Relaxed structures from a DFT study of Y on Ti's site in TiO2 (I41/amd)

They can include metastable forms, forms that only their symmetry keeps from distorting, and reference structures, such as a clean host or a free molecule. Many lattices were held, and may come from another functional. Learned potentials proposed many of the starting structures, and made any amorphous part.

A supercell with the defect (108 O, 53 Ti and 1 Y atoms, charge +1, net moment 2 μB), relaxed in HSE06:
162
Lattice="-3.7775 7.5551 9.5809 -7.5551 3.7775 -9.5809 -13.2214 -1.8888 4.7904" pbc="T T T"
O -15.14 2.792 -6.403
O -11.402 2.828 -6.386
O -7.695 2.83 -6.287
Ti -13.267 2.835 -5.961
Ti -9.572 2.831 -5.924
Ti -5.914 2.844 -5.89
O -13.273 4.726 -5.566
O -9.511 4.724 -5.558
O -16.995 3.01 -4.161
O -13.207 2.84 -3.996
O -9.484 2.83 -3.981
O -9.477 6.609 -4.01
O -5.764 2.836 -3.937
Ti -13.228 4.732 -3.59
Ti -9.464 4.733 -3.587
Ti -16.997 4.805 -3.6
O -7.567 4.727 -3.197
O -15.109 4.767 -3.173
O -11.351 4.752 -3.164
O -9.396 0.922 -1.588
O -5.64 0.917 -1.606
O -1.875 0.925 -1.592
O -20.777 4.692 -1.603
O -16.999 4.717 -1.645
O -13.23 4.695 -1.602
O -9.456 4.675 -1.622
O -5.655 4.684 -1.626
O -13.215 8.497 -1.607
O -9.431 8.532 -1.619
O -13.099 0.948 -1.496
O -17.002 0.95 -1.256
Ti -7.568 4.616 -1.254
Ti -7.519 0.909 -1.192
Ti -3.756 0.947 -1.173
Ti -18.891 4.713 -1.204
Ti -15.112 4.727 -1.194
Ti -11.339 4.729 -1.192
Ti -11.338 8.501 -1.19
Ti -14.878 0.949 -1.091
Ti -11.227 0.958 -1.13
O -7.558 6.488 -0.886
O -18.855 2.815 -0.784
O -15.143 2.82 -0.764
O -11.287 2.845 -0.761
O -7.532 2.785 -0.796
O -3.759 2.828 -0.771
O -18.868 6.597 -0.792
O -15.109 6.604 -0.777
O -11.307 6.619 -0.782
O -11.328 10.387 -0.738
O -7.546 4.684 0.743
O -7.53 0.932 0.784
O -3.789 0.94 0.789
O -11.337 0.956 0.814
O -18.855 4.706 0.769
O -15.122 4.721 0.78
O -11.362 4.74 0.781
O -15.129 8.489 0.783
O -11.378 8.497 0.789
O -14.99 0.945 0.865
Ti -18.865 2.836 1.222
Ti -15.11 2.84 1.228
Ti -7.536 2.815 1.2
Ti -3.775 2.832 1.205
Ti -11.345 2.853 1.203
Ti -7.55 6.544 1.186
Ti -22.673 6.61 1.178
Ti -18.883 6.604 1.18
Ti -15.118 6.604 1.206
Ti -11.343 6.616 1.206
Ti -15.146 10.377 1.191
Ti -11.417 10.385 1.217
O -20.778 6.491 1.543
O -16.988 2.803 1.62
O -5.658 2.828 1.612
O -13.22 2.867 1.626
O -9.442 2.873 1.597
O -17.006 6.607 1.626
O -13.236 6.603 1.632
O -9.451 6.595 1.612
O -13.282 10.381 1.657
O -7.551 6.631 3.143
O -11.315 -0.977 3.191
O -15.11 2.85 3.192
O -3.787 2.836 3.179
O -11.336 2.9 3.174
O -7.544 2.896 3.155
O -18.906 6.638 3.168
O -15.127 6.605 3.185
O -11.338 6.662 3.182
Ti -9.455 -0.697 3.507
Ti -9.443 2.961 3.541
Ti -20.781 6.379 3.497
Ti -13.212 -0.942 3.611
Ti -16.996 2.828 3.61
Ti -13.213 2.844 3.6
Ti -5.668 2.844 3.597
Ti -1.901 2.824 3.597
Ti -17.002 6.608 3.603
Ti -13.234 6.611 3.6
Ti -5.665 6.613 3.594
Ti -9.446 6.656 3.577
O -20.783 8.502 3.663
O -9.441 1.084 3.904
O -13.193 0.944 4.01
O -17.031 4.724 4.013
O -13.225 4.731 4.018
O -5.661 4.738 4.012
O -9.439 4.791 4.002
O -13.284 8.488 4.041
O -9.403 8.529 4.02
O -17.019 8.495 4.054
O -20.772 6.448 5.414
O -9.437 2.893 5.541
O -13.256 -0.939 5.585
O -16.992 2.831 5.571
O -13.229 2.835 5.57
O -5.659 2.847 5.565
O -16.971 6.604 5.583
O -13.218 6.602 5.585
O -9.426 6.637 5.573
O -5.663 6.618 5.571
Ti -13.224 0.947 5.994
Ti -17.001 4.723 5.994
Ti -13.221 4.719 5.992
Ti -5.661 4.729 5.99
Ti -9.433 4.756 6.006
Y -20.782 8.505 5.994
Ti -16.932 8.494 6.011
Ti -13.203 8.48 5.997
Ti -9.42 8.502 6.02
O -15.113 0.952 6.417
O -11.338 0.978 6.402
O -18.882 4.694 6.404
O -15.109 4.713 6.416
O -11.329 4.733 6.408
O -7.545 4.741 6.414
O -3.777 4.733 6.417
O -11.32 8.474 6.413
O -7.535 8.539 6.42
O -15.073 8.491 6.455
O -22.843 8.495 6.568
O -18.725 8.494 6.573
O -13.216 4.703 7.968
O -9.437 4.717 7.964
O -17.001 4.754 7.974
Ti -15.105 4.719 8.377
Ti -11.335 4.7 8.37
Ti -7.549 4.716 8.389
O -15.127 2.832 8.795
O -18.914 6.629 8.821
O -15.073 6.599 8.823
O -11.307 6.584 8.803
O -7.551 6.603 8.814
O -15.082 4.711 10.367
O -11.371 4.702 10.357
Ti -18.881 6.606 10.807
Ti -15.115 6.587 10.764
Ti -11.336 6.588 10.757
O -13.225 6.707 11.135
O -16.983 6.577 11.218
O -9.471 6.594 11.205
